Relaxed structures from a DFT study of the reaction B (adatom) + Ge (top layer) → B (top layer) + Ge (adatom) (incorporation of an adatom) on clean Ge(001)-2×1

They can include metastable forms and reference structures, such as a clean host or a free molecule. Learned potentials proposed many of the starting structures, and made any amorphous part.

A slab (BGe112H32, net moment 1 μB), relaxed in r2SCAN+rVV10 with the first 64 atoms held:
145
Lattice="16.001 0 0 0 16.001 0 0 0 22.5" pbc="T T F"
H 2 0.829 6
H 6 0.829 6
H 10.001 0.829 6
H 14.001 0.829 6
H 2 3.171 6
H 6 3.171 6
H 10.001 3.171 6
H 14.001 3.171 6
H 2 4.829 6
H 6 4.829 6
H 10.001 4.829 6
H 14.001 4.829 6
H 2 7.171 6
H 6 7.171 6
H 10.001 7.171 6
H 14.001 7.171 6
H 2 8.83 6
H 6 8.83 6
H 10.001 8.83 6
H 14.001 8.83 6
H 2 11.172 6
H 6 11.172 6
H 10.001 11.172 6
H 14.001 11.172 6
H 2 12.83 6
H 6 12.83 6
H 10.001 12.83 6
H 14.001 12.83 6
H 2 15.172 6
H 6 15.172 6
H 10.001 15.172 6
H 14.001 15.172 6
Ge 2 2 7
Ge 6 2 7
Ge 10.001 2 7
Ge 14.001 2 7
Ge 2 6 7
Ge 6 6 7
Ge 10.001 6 7
Ge 14.001 6 7
Ge 2 10.001 7
Ge 6 10.001 7
Ge 10.001 10.001 7
Ge 14.001 10.001 7
Ge 2 14.001 7
Ge 6 14.001 7
Ge 10.001 14.001 7
Ge 14.001 14.001 7
Ge 0 2 8.414
Ge 4 2 8.414
Ge 8.001 2 8.414
Ge 12.001 2 8.414
Ge 0 6 8.414
Ge 4 6 8.414
Ge 8.001 6 8.414
Ge 12.001 6 8.414
Ge 0 10.001 8.414
Ge 4 10.001 8.414
Ge 8.001 10.001 8.414
Ge 12.001 10.001 8.414
Ge 0 14.001 8.414
Ge 4 14.001 8.414
Ge 8.001 14.001 8.414
Ge 12.001 14.001 8.414
Ge 4.021 0 9.826
Ge 7.94 0.005 9.822
Ge 12.011 0.001 9.823
Ge 15.957 0.008 9.807
Ge 4.064 4.003 9.825
Ge 7.986 3.995 9.825
Ge 12.052 4 9.833
Ge 15.974 4 9.838
Ge 4.018 8 9.822
Ge 7.963 8.006 9.834
Ge 12.026 7.999 9.819
Ge 15.94 8.001 9.828
Ge 4.06 11.998 9.825
Ge 7.958 11.998 9.812
Ge 12.036 12 9.829
Ge 15.992 11.992 9.817
Ge 1.974 0.002 11.143
Ge 9.968 0.025 11.149
Ge 2.031 4.001 11.145
Ge 1.973 7.998 11.143
Ge 2.029 11.999 11.147
Ge 9.984 12.004 11.137
Ge 10.02 3.964 11.159
Ge 10.006 8.009 11.159
Ge 5.977 0.007 11.334
Ge 13.995 0.033 11.29
Ge 6.033 4.007 11.331
Ge 5.979 8.003 11.319
Ge 13.971 7.992 11.339
Ge 6.021 11.991 11.34
Ge 14.026 11.975 11.303
Ge 14.01 3.998 11.357
Ge 2.007 2 12.534
Ge 2.007 6 12.537
Ge 10.03 5.987 12.521
Ge 2.011 9.997 12.533
Ge 10.026 10.022 12.544
Ge 1.988 14.003 12.533
Ge 9.84 14.008 12.483
Ge 10.034 1.986 12.582
Ge 14.077 14.01 12.679
Ge 6.021 2.011 12.793
Ge 13.99 1.988 12.821
Ge 6.016 6.015 12.789
Ge 13.991 6.004 12.824
Ge 6.019 9.982 12.8
Ge 14.018 9.996 12.807
Ge 5.989 14 12.786
Ge 11.904 14.022 13.796
Ge 0.094 1.868 14.127
Ge 8.102 1.894 14.146
Ge 3.926 2.134 14.124
Ge 3.926 5.876 14.125
Ge 0.094 6.128 14.134
Ge 8.097 6.188 14.143
Ge 8.118 9.82 14.131
Ge 0.104 9.862 14.134
Ge 3.925 10.131 14.127
Ge 3.904 13.878 14.118
Ge 0.078 14.132 14.137
Ge 11.908 2.06 14.194
Ge 11.885 5.882 14.15
Ge 11.926 10.037 14.155
Ge 8.051 14.105 14.161
B 8.907 8.005 14.681
Ge 3.016 0.009 14.915
Ge 0.995 3.998 14.915
Ge 9.041 4.046 14.915
Ge 3.025 8.002 14.917
Ge 0.985 11.999 14.913
Ge 10.926 7.967 15.039
Ge 11.076 15.927 15.209
Ge 8.64 11.97 15.293
Ge 11.151 12.117 15.255
Ge 0.618 0.004 15.748
Ge 3.387 4.003 15.737
Ge 11.41 3.997 15.747
Ge 3.378 12.009 15.734
Ge 0.636 7.994 15.751
Ge 8.552 15.981 15.781
Ge 12.238 14.035 16.425

A slab (BGe112H32, net moment 1 μB), relaxed in r2SCAN+rVV10 with the first 64 atoms held:
145
Lattice="16.001 0 0 0 16.001 0 0 0 22.5" pbc="T T F"
H 2 0.829 6
H 6 0.829 6
H 10.001 0.829 6
H 14.001 0.829 6
H 2 3.171 6
H 6 3.171 6
H 10.001 3.171 6
H 14.001 3.171 6
H 2 4.829 6
H 6 4.829 6
H 10.001 4.829 6
H 14.001 4.829 6
H 2 7.171 6
H 6 7.171 6
H 10.001 7.171 6
H 14.001 7.171 6
H 2 8.83 6
H 6 8.83 6
H 10.001 8.83 6
H 14.001 8.83 6
H 2 11.172 6
H 6 11.172 6
H 10.001 11.172 6
H 14.001 11.172 6
H 2 12.83 6
H 6 12.83 6
H 10.001 12.83 6
H 14.001 12.83 6
H 2 15.172 6
H 6 15.172 6
H 10.001 15.172 6
H 14.001 15.172 6
Ge 2 2 7
Ge 6 2 7
Ge 10.001 2 7
Ge 14.001 2 7
Ge 2 6 7
Ge 6 6 7
Ge 10.001 6 7
Ge 14.001 6 7
Ge 2 10.001 7
Ge 6 10.001 7
Ge 10.001 10.001 7
Ge 14.001 10.001 7
Ge 2 14.001 7
Ge 6 14.001 7
Ge 10.001 14.001 7
Ge 14.001 14.001 7
Ge 0 2 8.414
Ge 4 2 8.414
Ge 8.001 2 8.414
Ge 12.001 2 8.414
Ge 0 6 8.414
Ge 4 6 8.414
Ge 8.001 6 8.414
Ge 12.001 6 8.414
Ge 0 10.001 8.414
Ge 4 10.001 8.414
Ge 8.001 10.001 8.414
Ge 12.001 10.001 8.414
Ge 0 14.001 8.414
Ge 4 14.001 8.414
Ge 8.001 14.001 8.414
Ge 12.001 14.001 8.414
Ge 4.025 0.003 9.838
Ge 7.948 0.003 9.837
Ge 11.998 0.003 9.841
Ge 15.937 -0.001 9.824
Ge 4.055 3.996 9.817
Ge 7.977 3.998 9.813
Ge 12.075 3.993 9.814
Ge 15.986 4.001 9.826
Ge 3.997 8.007 9.808
Ge 7.947 7.999 9.819
Ge 12.036 8.011 9.806
Ge 15.942 8.003 9.822
Ge 4.07 11.996 9.833
Ge 7.979 12 9.824
Ge 12.057 11.995 9.832
Ge 15.98 11.998 9.832
Ge 1.968 0 11.144
Ge 10.029 3.933 11.104
Ge 2.031 3.999 11.145
Ge 1.967 8.002 11.148
Ge 9.999 8.028 11.115
Ge 2.032 12.002 11.145
Ge 10.017 12.017 11.147
Ge 9.96 0.016 11.197
Ge 6.018 3.98 11.314
Ge 14.033 3.994 11.334
Ge 5.954 8.026 11.288
Ge 13.978 8.011 11.328
Ge 14.019 11.992 11.347
Ge 13.968 15.997 11.329
Ge 5.99 0.011 11.356
Ge 6.04 11.99 11.354
Ge 10.165 5.966 12.389
Ge 1.997 2 12.535
Ge 2.014 6 12.535
Ge 1.996 10.003 12.536
Ge 9.975 10.013 12.537
Ge 1.999 14.002 12.536
Ge 9.968 2.021 12.598
Ge 9.997 13.995 12.557
Ge 5.936 6.018 12.703
Ge 6.023 2.02 12.834
Ge 13.988 1.991 12.793
Ge 14.022 6.011 12.779
Ge 6.017 9.972 12.817
Ge 13.982 9.989 12.824
Ge 6.011 13.998 12.806
Ge 13.99 13.998 12.798
Ge 8.148 6.185 13.752
Ge 0.079 1.863 14.126
Ge 3.911 2.135 14.127
Ge 11.911 2.137 14.144
Ge 11.942 5.828 14.114
Ge 3.92 5.876 14.144
Ge 0.101 6.124 14.126
Ge 0.086 9.864 14.139
Ge 3.914 10.133 14.127
Ge 3.915 13.875 14.129
Ge 11.907 13.863 14.146
Ge 0.083 14.125 14.128
Ge 8.102 2.007 14.229
Ge 8.091 9.727 14.198
Ge 11.865 10.116 14.154
Ge 8.096 14.086 14.155
Ge 10.898 7.936 14.766
Ge 3.014 0.004 14.915
Ge 11.008 0.004 14.899
Ge 0.986 3.989 14.915
B 8.826 7.866 14.878
Ge 3.015 8.008 14.92
Ge 0.985 11.997 14.917
Ge 8.982 11.912 14.963
Ge 8.95 4.231 15.147
Ge 8.644 0.011 15.749
Ge 3.38 3.996 15.75
Ge 0.628 7.99 15.749
Ge 3.378 12.004 15.742
Ge 0.623 15.996 15.74
Ge 11.438 4.035 15.773
Ge 11.373 11.989 15.761
Ge 8.244 6.42 16.348

A slab (BGe112H32, net moment 1 μB), relaxed in r2SCAN+rVV10 with the first 64 atoms held:
145
Lattice="16.001 0 0 0 16.001 0 0 0 22.5" pbc="T T F"
H 2 0.829 6
H 6 0.829 6
H 10.001 0.829 6
H 14.001 0.829 6
H 2 3.171 6
H 6 3.171 6
H 10.001 3.171 6
H 14.001 3.171 6
H 2 4.829 6
H 6 4.829 6
H 10.001 4.829 6
H 14.001 4.829 6
H 2 7.171 6
H 6 7.171 6
H 10.001 7.171 6
H 14.001 7.171 6
H 2 8.83 6
H 6 8.83 6
H 10.001 8.83 6
H 14.001 8.83 6
H 2 11.172 6
H 6 11.172 6
H 10.001 11.172 6
H 14.001 11.172 6
H 2 12.83 6
H 6 12.83 6
H 10.001 12.83 6
H 14.001 12.83 6
H 2 15.172 6
H 6 15.172 6
H 10.001 15.172 6
H 14.001 15.172 6
Ge 2 2 7
Ge 6 2 7
Ge 10.001 2 7
Ge 14.001 2 7
Ge 2 6 7
Ge 6 6 7
Ge 10.001 6 7
Ge 14.001 6 7
Ge 2 10.001 7
Ge 6 10.001 7
Ge 10.001 10.001 7
Ge 14.001 10.001 7
Ge 2 14.001 7
Ge 6 14.001 7
Ge 10.001 14.001 7
Ge 14.001 14.001 7
Ge 0 2 8.414
Ge 4 2 8.414
Ge 8.001 2 8.414
Ge 12.001 2 8.414
Ge 0 6 8.414
Ge 4 6 8.414
Ge 8.001 6 8.414
Ge 12.001 6 8.414
Ge 0 10.001 8.414
Ge 4 10.001 8.414
Ge 8.001 10.001 8.414
Ge 12.001 10.001 8.414
Ge 0 14.001 8.414
Ge 4 14.001 8.414
Ge 8.001 14.001 8.414
Ge 12.001 14.001 8.414
Ge 7.944 0 9.829
Ge 12.01 -0.001 9.83
Ge 15.94 0.001 9.823
Ge 4.062 4.001 9.823
Ge 7.982 4 9.822
Ge 12.059 4.004 9.829
Ge 15.981 4.003 9.83
Ge 4.004 7.999 9.816
Ge 7.944 8.001 9.82
Ge 12.023 7.998 9.817
Ge 15.938 7.999 9.822
Ge 4.061 12.002 9.82
Ge 7.983 12.001 9.821
Ge 12.06 11.998 9.827
Ge 15.991 12.003 9.821
Ge 4.023 15.999 9.833
Ge 1.971 0 11.143
Ge 2.03 4.001 11.143
Ge 10.022 3.994 11.147
Ge 1.966 8 11.145
Ge 9.982 7.996 11.132
Ge 2.034 12.003 11.143
Ge 10.021 12.012 11.146
Ge 9.969 15.995 11.163
Ge 13.973 0.007 11.328
Ge 6.03 3.995 11.329
Ge 14.022 4.011 11.343
Ge 5.963 7.996 11.304
Ge 13.975 7.999 11.328
Ge 6.027 12.011 11.322
Ge 14.036 12.01 11.321
Ge 5.986 15.993 11.346
Ge 2.002 2.001 12.532
Ge 10.005 2.001 12.542
Ge 1.999 6 12.536
Ge 10.022 6.008 12.532
Ge 2.004 10.003 12.53
Ge 10.067 9.996 12.505
Ge 2.006 14.002 12.536
Ge 9.999 13.993 12.557
Ge 6.01 2.001 12.799
Ge 13.999 2.005 12.797
Ge 5.995 6.007 12.769
Ge 13.986 6.013 12.814
Ge 5.971 9.996 12.753
Ge 14.022 10.008 12.77
Ge 6.023 13.988 12.812
Ge 14.005 14.009 12.783
Ge 8.087 9.77 14.024
Ge 0.09 1.873 14.127
Ge 8.102 1.897 14.14
Ge 3.916 2.129 14.125
Ge 11.914 2.139 14.139
Ge 3.919 5.871 14.125
Ge 11.872 5.908 14.142
Ge 0.085 6.134 14.133
Ge 8.08 6.176 14.101
Ge 0.093 9.874 14.124
Ge 3.913 10.13 14.128
Ge 11.939 10.11 14.085
Ge 3.922 13.868 14.129
Ge 11.928 13.871 14.127
Ge 0.088 14.134 14.125
Ge 8.114 14.036 14.171
Ge 0.988 4.003 14.914
Ge 9.007 4.053 14.948
Ge 3.017 7.998 14.913
B 8.604 7.971 14.94
Ge 0.989 12.005 14.912
Ge 3.019 15.999 14.912
Ge 11.023 15.998 14.907
Ge 9.043 11.855 14.965
Ge 11.292 8.054 15.261
Ge 0.628 0.002 15.74
Ge 3.382 4 15.739
Ge 11.393 4.026 15.742
Ge 0.628 8.006 15.743
Ge 3.38 12.002 15.744
Ge 11.446 11.964 15.717
Ge 8.64 15.982 15.74
Ge 9.371 8.715 16.638

A slab (BGe112H32, net moment 1 μB), relaxed in r2SCAN+rVV10 with the first 64 atoms held:
145
Lattice="16.001 0 0 0 16.001 0 0 0 22.5" pbc="T T F"
H 2 0.829 6
H 6 0.829 6
H 10.001 0.829 6
H 14.001 0.829 6
H 2 3.171 6
H 6 3.171 6
H 10.001 3.171 6
H 14.001 3.171 6
H 2 4.829 6
H 6 4.829 6
H 10.001 4.829 6
H 14.001 4.829 6
H 2 7.171 6
H 6 7.171 6
H 10.001 7.171 6
H 14.001 7.171 6
H 2 8.83 6
H 6 8.83 6
H 10.001 8.83 6
H 14.001 8.83 6
H 2 11.172 6
H 6 11.172 6
H 10.001 11.172 6
H 14.001 11.172 6
H 2 12.83 6
H 6 12.83 6
H 10.001 12.83 6
H 14.001 12.83 6
H 2 15.172 6
H 6 15.172 6
H 10.001 15.172 6
H 14.001 15.172 6
Ge 2 2 7
Ge 6 2 7
Ge 10.001 2 7
Ge 14.001 2 7
Ge 2 6 7
Ge 6 6 7
Ge 10.001 6 7
Ge 14.001 6 7
Ge 2 10.001 7
Ge 6 10.001 7
Ge 10.001 10.001 7
Ge 14.001 10.001 7
Ge 2 14.001 7
Ge 6 14.001 7
Ge 10.001 14.001 7
Ge 14.001 14.001 7
Ge 0 2 8.414
Ge 4 2 8.414
Ge 8.001 2 8.414
Ge 12.001 2 8.414
Ge 0 6 8.414
Ge 4 6 8.414
Ge 8.001 6 8.414
Ge 12.001 6 8.414
Ge 0 10.001 8.414
Ge 4 10.001 8.414
Ge 8.001 10.001 8.414
Ge 12.001 10.001 8.414
Ge 0 14.001 8.414
Ge 4 14.001 8.414
Ge 8.001 14.001 8.414
Ge 12.001 14.001 8.414
Ge 4.023 0.001 9.832
Ge 7.944 0.001 9.829
Ge 12.011 0 9.83
Ge 15.94 -0.001 9.823
Ge 4.06 3.999 9.82
Ge 7.983 4 9.821
Ge 12.059 4.002 9.827
Ge 15.99 3.999 9.821
Ge 4.004 8.002 9.816
Ge 7.944 8.001 9.821
Ge 12.023 8.003 9.817
Ge 15.938 8.002 9.822
Ge 4.061 12 9.824
Ge 7.982 12.001 9.822
Ge 12.06 11.996 9.829
Ge 15.982 11.998 9.83
Ge 1.971 -0.001 11.143
Ge 2.033 3.998 11.143
Ge 10.021 3.991 11.147
Ge 1.966 8 11.145
Ge 9.982 8.005 11.133
Ge 2.031 12.001 11.145
Ge 10.022 12.009 11.147
Ge 9.969 0.005 11.162
Ge 5.985 0.006 11.345
Ge 6.027 3.99 11.322
Ge 14.035 3.991 11.322
Ge 5.963 8.004 11.305
Ge 13.975 8.001 11.329
Ge 6.03 12.005 11.329
Ge 14.022 11.99 11.343
Ge 13.973 15.994 11.328
Ge 2.006 1.999 12.533
Ge 2.004 5.998 12.532
Ge 10.065 6.006 12.508
Ge 1.999 10 12.534
Ge 10.023 9.994 12.529
Ge 2.003 14.001 12.535
Ge 10.005 14.001 12.544
Ge 9.999 2.008 12.553
Ge 6.022 2.012 12.813
Ge 14.005 1.992 12.785
Ge 5.972 6.004 12.752
Ge 14.019 5.992 12.77
Ge 5.996 9.993 12.772
Ge 13.987 9.987 12.815
Ge 6.01 13.999 12.798
Ge 14 13.995 12.795
Ge 8.085 6.228 14.028
Ge 0.09 1.865 14.124
Ge 3.919 2.133 14.127
Ge 11.925 2.131 14.126
Ge 3.914 5.872 14.128
Ge 11.937 5.894 14.089
Ge 0.091 6.126 14.123
Ge 8.083 9.821 14.1
Ge 0.087 9.866 14.132
Ge 3.918 10.132 14.125
Ge 11.872 10.094 14.14
Ge 3.919 13.873 14.127
Ge 11.916 13.864 14.139
Ge 0.089 14.126 14.128
Ge 8.101 14.1 14.14
Ge 8.114 1.96 14.169
Ge 3.02 0.002 14.913
Ge 11.023 0.003 14.907
Ge 0.988 3.995 14.911
Ge 3.018 8.004 14.912
B 8.608 8.026 14.942
Ge 9.008 11.945 14.948
Ge 0.988 11.996 14.915
Ge 9.041 4.141 14.963
Ge 11.296 7.952 15.268
Ge 8.639 0.015 15.739
Ge 3.38 4 15.742
Ge 11.443 4.037 15.717
Ge 0.628 7.993 15.742
Ge 3.382 12.002 15.74
Ge 11.394 11.976 15.74
Ge 0.629 15.998 15.74
Ge 9.376 7.287 16.643

A slab (BGe112H32, net moment 1 μB), relaxed in r2SCAN+rVV10 with the first 64 atoms held:
145
Lattice="16.001 0 0 0 16.001 0 0 0 22.5" pbc="T T F"
H 2 0.829 6
H 6 0.829 6
H 10.001 0.829 6
H 14.001 0.829 6
H 2 3.171 6
H 6 3.171 6
H 10.001 3.171 6
H 14.001 3.171 6
H 2 4.829 6
H 6 4.829 6
H 10.001 4.829 6
H 14.001 4.829 6
H 2 7.171 6
H 6 7.171 6
H 10.001 7.171 6
H 14.001 7.171 6
H 2 8.83 6
H 6 8.83 6
H 10.001 8.83 6
H 14.001 8.83 6
H 2 11.172 6
H 6 11.172 6
H 10.001 11.172 6
H 14.001 11.172 6
H 2 12.83 6
H 6 12.83 6
H 10.001 12.83 6
H 14.001 12.83 6
H 2 15.172 6
H 6 15.172 6
H 10.001 15.172 6
H 14.001 15.172 6
Ge 2 2 7
Ge 6 2 7
Ge 10.001 2 7
Ge 14.001 2 7
Ge 2 6 7
Ge 6 6 7
Ge 10.001 6 7
Ge 14.001 6 7
Ge 2 10.001 7
Ge 6 10.001 7
Ge 10.001 10.001 7
Ge 14.001 10.001 7
Ge 2 14.001 7
Ge 6 14.001 7
Ge 10.001 14.001 7
Ge 14.001 14.001 7
Ge 0 2 8.414
Ge 4 2 8.414
Ge 8.001 2 8.414
Ge 12.001 2 8.414
Ge 0 6 8.414
Ge 4 6 8.414
Ge 8.001 6 8.414
Ge 12.001 6 8.414
Ge 0 10.001 8.414
Ge 4 10.001 8.414
Ge 8.001 10.001 8.414
Ge 12.001 10.001 8.414
Ge 0 14.001 8.414
Ge 4 14.001 8.414
Ge 8.001 14.001 8.414
Ge 12.001 14.001 8.414
Ge 7.943 0.001 9.826
Ge 15.949 -0.002 9.835
Ge 4.053 4.009 9.838
Ge 7.973 3.997 9.815
Ge 12.063 4.002 9.827
Ge 15.982 4.007 9.834
Ge 4.02 7.994 9.815
Ge 7.948 7.999 9.819
Ge 11.998 7.991 9.804
Ge 15.944 8 9.821
Ge 4.069 12.002 9.823
Ge 7.98 12.007 9.811
Ge 12.052 12.008 9.811
Ge 15.987 12 9.826
Ge 4.008 15.999 9.841
Ge 12.025 15.996 9.841
Ge 10.015 3.975 11.122
Ge 1.982 8.009 11.139
Ge 9.974 8.001 11.148
Ge 2.038 12.047 11.142
Ge 10.018 12.027 11.122
Ge 2.019 4.019 11.174
Ge 1.966 15.986 11.185
Ge 9.971 15.999 11.157
Ge 5.98 0 11.335
Ge 6.031 4.002 11.337
Ge 14.029 3.996 11.349
Ge 5.978 8.001 11.31
Ge 13.952 7.971 11.287
Ge 6.042 12.008 11.325
Ge 14.01 12.021 11.307
Ge 13.992 15.974 11.356
Ge 2.002 2.012 12.55
Ge 10.004 2 12.535
Ge 10.026 5.975 12.507
Ge 2.106 10.024 12.485
Ge 10.052 10.027 12.505
Ge 10.01 13.999 12.542
Ge 1.97 6.043 12.574
Ge 1.967 13.992 12.601
Ge 13.937 9.982 12.685
Ge 6 2.005 12.8
Ge 14.005 1.986 12.802
Ge 6.017 6.016 12.786
Ge 13.967 6.009 12.81
Ge 6.046 9.992 12.765
Ge 5.999 14 12.796
Ge 14.046 13.973 12.844
Ge 0.082 9.953 13.842
Ge 0.088 1.827 14.148
Ge 8.096 1.909 14.133
Ge 3.911 2.122 14.141
Ge 11.914 2.118 14.128
Ge 3.923 5.869 14.13
Ge 11.879 5.878 14.139
Ge 8.101 6.195 14.137
Ge 8.119 9.813 14.12
Ge 11.919 10.107 14.13
Ge 3.975 10.191 14.112
Ge 3.921 13.855 14.143
Ge 11.93 13.854 14.13
Ge 8.096 14.085 14.131
Ge 0.042 6.094 14.18
Ge 0.127 13.973 14.239
B 8.954 8.003 14.643
Ge 9.033 4.056 14.928
Ge 3.148 8.044 14.895
Ge 9.05 11.942 14.929
Ge 3.013 15.981 14.916
Ge 11.017 15.983 14.901
Ge 0.987 3.957 14.962
Ge 10.974 8 14.961
Ge 0.918 11.866 15.387
Ge 0.724 8.123 15.503
Ge 3.39 4 15.749
Ge 11.417 4 15.745
Ge 11.444 11.975 15.746
Ge 8.634 15.995 15.729
Ge 3.45 11.987 15.779
Ge 0.643 15.951 15.752
Ge 15.366 10.162 16.307

A slab (BGe112H32, net moment 1 μB), relaxed in r2SCAN+rVV10 with the first 64 atoms held:
145
Lattice="16.001 0 0 0 16.001 0 0 0 22.5" pbc="T T F"
H 2 0.829 6
H 6 0.829 6
H 10.001 0.829 6
H 14.001 0.829 6
H 2 3.171 6
H 6 3.171 6
H 10.001 3.171 6
H 14.001 3.171 6
H 2 4.829 6
H 6 4.829 6
H 10.001 4.829 6
H 14.001 4.829 6
H 2 7.171 6
H 6 7.171 6
H 10.001 7.171 6
H 14.001 7.171 6
H 2 8.83 6
H 6 8.83 6
H 10.001 8.83 6
H 14.001 8.83 6
H 2 11.172 6
H 6 11.172 6
H 10.001 11.172 6
H 14.001 11.172 6
H 2 12.83 6
H 6 12.83 6
H 10.001 12.83 6
H 14.001 12.83 6
H 2 15.172 6
H 6 15.172 6
H 10.001 15.172 6
H 14.001 15.172 6
Ge 2 2 7
Ge 6 2 7
Ge 10.001 2 7
Ge 14.001 2 7
Ge 2 6 7
Ge 6 6 7
Ge 10.001 6 7
Ge 14.001 6 7
Ge 2 10.001 7
Ge 6 10.001 7
Ge 10.001 10.001 7
Ge 14.001 10.001 7
Ge 2 14.001 7
Ge 6 14.001 7
Ge 10.001 14.001 7
Ge 14.001 14.001 7
Ge 0 2 8.414
Ge 4 2 8.414
Ge 8.001 2 8.414
Ge 12.001 2 8.414
Ge 0 6 8.414
Ge 4 6 8.414
Ge 8.001 6 8.414
Ge 12.001 6 8.414
Ge 0 10.001 8.414
Ge 4 10.001 8.414
Ge 8.001 10.001 8.414
Ge 12.001 10.001 8.414
Ge 0 14.001 8.414
Ge 4 14.001 8.414
Ge 8.001 14.001 8.414
Ge 12.001 14.001 8.414
Ge 4.021 0.005 9.834
Ge 7.942 0.001 9.83
Ge 12.015 -0.001 9.828
Ge 15.952 0.007 9.835
Ge 4.057 4.002 9.821
Ge 7.997 3.987 9.797
Ge 12.062 3.999 9.819
Ge 15.975 3.996 9.821
Ge 4.007 8 9.82
Ge 7.958 8.01 9.809
Ge 12.014 8.003 9.818
Ge 15.931 8.003 9.824
Ge 4.054 11.997 9.838
Ge 7.964 12 9.827
Ge 12.063 12.001 9.824
Ge 15.996 11.997 9.842
Ge 2.018 4.01 11.137
Ge 10.023 3.978 11.124
Ge 1.961 8.045 11.145
Ge 9.977 8.003 11.144
Ge 10.016 12.022 11.122
Ge 1.984 0.016 11.174
Ge 2.037 11.983 11.188
Ge 9.972 15.997 11.157
Ge 6.053 3.979 11.285
Ge 14.021 4.006 11.333
Ge 5.99 8.031 11.281
Ge 13.96 8.012 11.328
Ge 14.026 11.992 11.338
Ge 5.978 15.991 11.347
Ge 13.976 15.995 11.331
Ge 6.014 11.97 11.36
Ge 10.015 2 12.532
Ge 1.912 6.02 12.489
Ge 10.014 5.979 12.509
Ge 10.028 10.024 12.51
Ge 10.009 13.997 12.539
Ge 2.041 2.043 12.569
Ge 2.043 9.99 12.604
Ge 2.006 14.011 12.554
Ge 6.078 6.008 12.66
Ge 6.036 2.012 12.794
Ge 14.001 1.997 12.786
Ge 13.965 6.012 12.784
Ge 5.969 9.959 12.842
Ge 14.003 9.999 12.813
Ge 6.008 13.981 12.805
Ge 14.013 13.997 12.795
Ge 3.942 5.968 13.84
Ge 0.092 1.864 14.128
Ge 8.117 1.908 14.135
Ge 11.92 2.129 14.13
Ge 11.88 5.885 14.124
Ge 0.041 6.196 14.117
Ge 8.073 6.191 14.136
Ge 8.089 9.797 14.13
Ge 0.089 9.853 14.145
Ge 11.893 10.11 14.131
Ge 3.925 13.827 14.149
Ge 11.926 13.862 14.13
Ge 0.097 14.118 14.144
Ge 8.103 14.077 14.137
Ge 3.969 2.092 14.174
Ge 3.888 9.972 14.24
B 8.934 7.994 14.648
Ge 0.855 4.043 14.897
Ge 9.029 4.065 14.924
Ge 9.036 11.925 14.928
Ge 0.997 11.978 14.917
Ge 11.023 15.993 14.899
Ge 10.955 7.996 14.957
Ge 3.025 15.955 14.961
Ge 3.098 7.867 15.393
Ge 3.285 4.126 15.486
Ge 11.417 4.017 15.74
Ge 11.42 11.981 15.743
Ge 0.622 15.999 15.749
Ge 8.639 15.993 15.734
Ge 0.568 7.989 15.784
Ge 3.369 11.951 15.751
Ge 4.638 6.144 16.311
